Relaxed structures: amorphous B50Si50 oxynitride with 22% N

A learned potential made each cell by melting and quenching, and DFT then relaxed it at 0 K.

A cell of the glass, with its volume free (B20N14O49Si20), relaxed in r2SCAN+rVV10:
103
Lattice="11.0444 0 0 0 11.0444 0 0 0 11.0444" pbc="T T T"
Si 3.35 0.244 0.095
N 4.954 0.717 0.439
Si 8.226 2.89 0.539
O 0.347 2.044 0.618
O 0.978 8.135 0.648
Si 2.609 8.399 0.68
O 9.115 1.556 0.842
B 10.385 1.194 1.048
Si 0.245 6.691 0.989
O 1.528 5.669 1.098
B 8.343 8.764 1.207
O 2.396 0.581 1.396
N 5.194 2.943 1.367
Si 1.536 1.897 1.726
O 2.477 3.171 1.691
O 8.087 7.49 1.729
O 10.792 0.111 1.855
B 5.175 4.222 1.914
Si 5.25 1.375 1.978
O 8.08 3.631 2
O 3.055 8.395 2.229
O 8.549 9.753 2.16
N 6.224 5.157 2.356
O 10.456 6.797 2.381
N 4.035 5.031 2.529
O 6.746 1.108 2.647
B 7.544 4.718 2.612
B 5.096 5.911 2.938
Si 8.95 6.931 3.006
Si 2.892 3.946 3.059
O 4.331 0.895 3.239
N 0.801 1.875 3.347
Si 0.268 0.212 3.417
N 8.331 5.479 3.619
O 4.961 7.109 3.59
O 1.448 4.268 3.744
Si 3.559 7.979 3.677
Si 8.789 9.703 3.756
B 0.59 3.208 3.934
O 1.534 10.428 4.042
Si 7.272 1.133 4.146
B 3.752 1.612 4.245
O 3.595 2.949 4.156
O 10.109 10.489 4.218
O 8.794 1.647 4.289
N 8.747 8.079 4.318
O 2.367 7.203 4.49
O 3.907 9.349 4.489
N 7.417 10.5 4.604
O 10.541 3.532 4.672
B 8.194 5.23 5.024
Si 2.788 10.404 5.08
O 6.407 2 5.217
O 3.295 0.882 5.315
Si 9.327 2.754 5.353
N 8.029 3.855 5.54
B 8.045 7.594 5.488
B 7.033 9.624 5.515
B 6.688 3.327 5.568
O 5.638 4.131 5.806
O 3.355 5.272 5.893
O 8.138 6.301 5.907
Si 2.259 6.457 5.937
N 7.048 8.482 6.214
O 0.83 5.844 6.342
O 2.504 9.803 6.565
O 9.876 2.039 6.735
Si 4.727 5.08 6.71
O 5.468 6.495 6.905
B 3.275 8.763 7.034
O 2.738 7.51 7.088
O 0.497 3.637 7.191
B 0.32 4.981 7.28
Si 5.87 7.939 7.43
O 4.605 8.961 7.38
B 10.98 2.428 7.489
O 4.46 4.478 8.148
O 10.613 5.476 8.332
N 0.521 1.524 8.497
O 9.152 8.534 8.712
O 2.452 2.966 8.834
O 6.562 7.951 8.874
B 10.825 0.457 9.037
B 1.871 1.771 9.099
Si 3.855 3.612 9.348
B 0.164 5.845 9.513
O 1.537 5.884 9.538
Si 8 7.756 9.618
N 10.139 10.616 9.649
O 4.893 2.525 9.796
B 9.333 9.479 9.77
O 2.5 0.827 9.852
O 8.058 6.168 9.967
B 9.091 5.423 10.491
O 3.555 4.595 10.594
O 8.949 4.088 10.721
N 10.396 6.098 10.683
O 6.971 2.295 10.815
Si 2.527 5.776 10.843
N 8.439 8.912 10.841
B 5.55 2.181 10.991
O 3.349 7.156 10.982
O 3.146 9.688 10.961

A cell of the glass, with its volume free (B20N14O49Si20), relaxed in r2SCAN+rVV10:
103
Lattice="10.8419 0 0 0 10.8419 0 0 0 10.8419" pbc="T T T"
O 2.967 2.736 0.269
O 3.345 8.805 0.323
N 5.945 9.919 0.395
Si 1.515 3.378 0.529
N 7.106 3.351 0.637
O 5.816 6.576 0.931
B 10.567 10.53 0.948
B 8.188 2.504 1.006
O 0.521 2.304 1.193
O 10.155 7.802 1.22
N 7.779 8.775 1.174
B 9 8.258 1.367
O 1.629 4.609 1.55
B 6.521 9.523 1.643
O 4.026 5.53 1.94
B 5.056 6.406 2.054
N 10.409 10.824 2.19
N 8.869 2.375 2.29
Si 10.479 1.647 2.396
Si 2.54 5.399 2.582
O 1.95 6.883 2.803
N 6.003 9.745 2.969
O 5.312 7.11 3.19
O 3.431 2.382 3.353
O 6.766 3.655 3.513
B 6.433 0.195 3.623
Si 8.313 3.205 3.653
N 5.612 1.391 3.792
O 0.332 1.997 3.846
O 2.326 9.028 3.773
B 4.145 1.311 3.908
B 2.067 7.687 3.885
O 9.37 4.378 3.985
O 2.749 4.581 3.968
Si 5.754 8.412 4.048
O 7.709 0.05 4.094
B 5.842 2.866 4.131
B 3.612 3.533 4.075
N 3.421 0.496 4.844
N 4.825 3.584 4.937
O 7.037 7.99 4.982
Si 3.158 9.666 5.034
O 8.175 2.339 5.067
O 4.557 8.841 5.053
O 1.998 7.168 5.155
Si 8.363 0.756 5.388
O 0.167 5.719 5.431
Si 0.183 1.735 5.452
Si 9.951 4.531 5.499
O 9.936 0.533 5.577
B 0.885 6.787 5.862
O 10.634 3.184 6.066
Si 2.976 1.36 6.291
B 4.283 3.673 6.285
O 8.64 4.893 6.347
O 1.379 1.186 6.39
O 3.082 2.984 6.374
O 2.326 9.57 6.438
Si 7.155 7.568 6.549
O 7.616 0.129 6.669
O 6.639 6.043 6.79
B 7.435 4.913 6.907
N 0.488 7.569 6.979
O 8.656 7.595 7.169
O 6.073 8.574 7.267
O 4.097 0.835 7.368
O 4.636 4.301 7.464
Si 1.296 8.964 7.531
O 6.929 3.9 7.68
Si 10.005 7.082 7.971
O 0.033 9.938 8.018
O 10.314 5.51 8.247
Si 7.652 0.4 8.265
B 5.74 4.35 8.252
B 4.874 1.273 8.4
O 8.76 1.569 8.453
B 5.625 8.589 8.537
O 6.164 0.899 8.641
O 2.184 8.592 8.83
O 4.705 9.501 8.991
O 4.34 2.183 9.288
Si 9.92 9.522 9.284
N 8.196 9.919 9.259
O 9.236 3.589 9.526
N 6.325 7.747 9.539
N 10.028 7.846 9.516
B 8.914 2.284 9.608
Si 10.386 4.686 9.65
N 5.82 4.853 9.657
O 3.799 6.671 9.841
O 0.935 3.894 9.939
Si 5.381 6.454 10.202
Si 2.587 7.75 10.155
B 3.634 1.813 10.392
Si 7.171 9.018 10.358
O 10.696 10.255 10.535
B 6.509 4.062 10.599
Si 4.37 9.918 10.576
O 3.606 0.483 10.738
B 10.677 7.072 10.722
O 8.707 1.689 10.824
O 10.12 5.761 10.817
O 1.273 7.095 10.77

A cell of the glass, with its volume free (B19N13O47Si19), relaxed in r2SCAN+rVV10:
98
Lattice="10.77 0 0 0 10.77 0 0 0 10.77" pbc="T T T"
Si 7.946 0.068 0.259
O 8.893 1.423 0.321
B 6.049 1.755 0.262
O 5.449 7.787 0.457
O 0.34 4.271 0.598
O 1.905 1.702 0.752
N 5.686 2.867 0.817
O 10.082 8.602 1.405
B 1.298 1.184 1.909
B 0.484 4.62 1.915
O 3.846 9.473 1.912
N 8.147 10.583 1.917
O 4.368 0.954 2.023
Si 9.141 1.27 2.002
Si 5.676 7.696 2.045
B 3.448 10.763 2.14
Si 4.837 2.504 2.225
O 6.72 6.482 2.279
N 0.006 1.592 2.359
O 1.681 5.118 2.351
O 9.655 6.529 2.351
B 9.462 7.854 2.395
N 2.08 0.177 2.57
O 3.547 3.403 2.573
O 6.418 9.044 2.559
B 7.719 9.44 2.656
B 3.393 8.492 2.762
N 10.186 4.317 2.855
O 4.261 7.438 2.864
B 9.278 5.363 3.024
N 8.566 2.155 3.295
B 1.501 9.859 3.321
B 6.895 5.686 3.374
N 8.687 8.601 3.377
O 5.772 2.556 3.546
Si 2.406 4.15 3.454
O 2.238 8.675 3.483
Si 10.401 2.78 3.668
O 8.122 5.253 3.756
O 0.279 9.991 3.869
O 1.319 3.115 4.053
O 5.8 5.299 4.056
Si 9.65 9.464 4.472
O 3.144 5.056 4.587
Si 8.408 1.553 4.855
O 4.496 0.99 5.147
Si 5.522 2.304 5.102
Si 4.653 5.197 5.145
O 8.795 10.712 5.052
N 9.781 2.489 5.342
O 10.11 8.392 5.583
N 6.949 1.686 5.846
O 4.976 3.695 5.828
O 4.771 6.665 5.916
O 4.452 9.139 6.096
Si 4.139 10.732 6.349
B 4.165 7.794 6.434
O 2.53 0.199 6.575
B 10.249 2.526 6.647
O 0.851 2.504 6.875
Si 10.139 8.27 7.152
Si 6.668 1.074 7.441
Si 1.8 1.368 7.396
O 3.221 7.577 7.405
O 0.187 6.925 7.521
N 4.957 0.747 7.738
O 8.634 8.161 7.727
O 7.455 10.476 7.744
O 3.132 2.409 7.823
O 9.436 2.451 7.767
O 0.086 9.608 7.774
O 2.982 4.842 7.932
O 7.157 2.242 8.486
B 8.37 2.875 8.481
B 2.701 3.674 8.52
Si 3.213 6.394 8.522
B 4.065 1.489 8.59
Si 7.655 9.107 8.587
O 1.221 0.671 8.735
O 6.241 8.359 8.811
B 0.554 10.244 8.888
Si 0.431 6.456 9.046
O 0.316 4.855 9.121
O 8.494 4 9.269
O 4.614 6.325 9.259
O 1.971 6.769 9.489
B 7.785 5.018 9.647
N 2.095 3.376 9.78
Si 5.909 7.114 9.84
O 3.683 1.459 9.879
N 7.203 6.1 9.967
O 10.166 7.282 9.956
N 8.441 9.488 10.089
O 0.374 9.767 10.145
B 0.912 4.163 10.162
O 6.447 0.599 10.535
B 2.528 2.153 10.451
Si 9.941 8.748 10.598
